Relaxed crystal structures

BaNiO3 (P63cm), no spin, relaxed in r2SCAN:
{"group": "P6_3cm", "cell": {"a": 9.786, "c": 4.793}, "sites": [["Ba", "6c", 0.3336, 0, 0.25], ["Ni", "2a", 0, 0, 0.0449], ["Ni", "4b", "1/3", "2/3", 0.9709], ["O", "6c", 0.8536, 0, 0.2957], ["O", "12d", 0.1869, 0.6667, 0.2204]]}
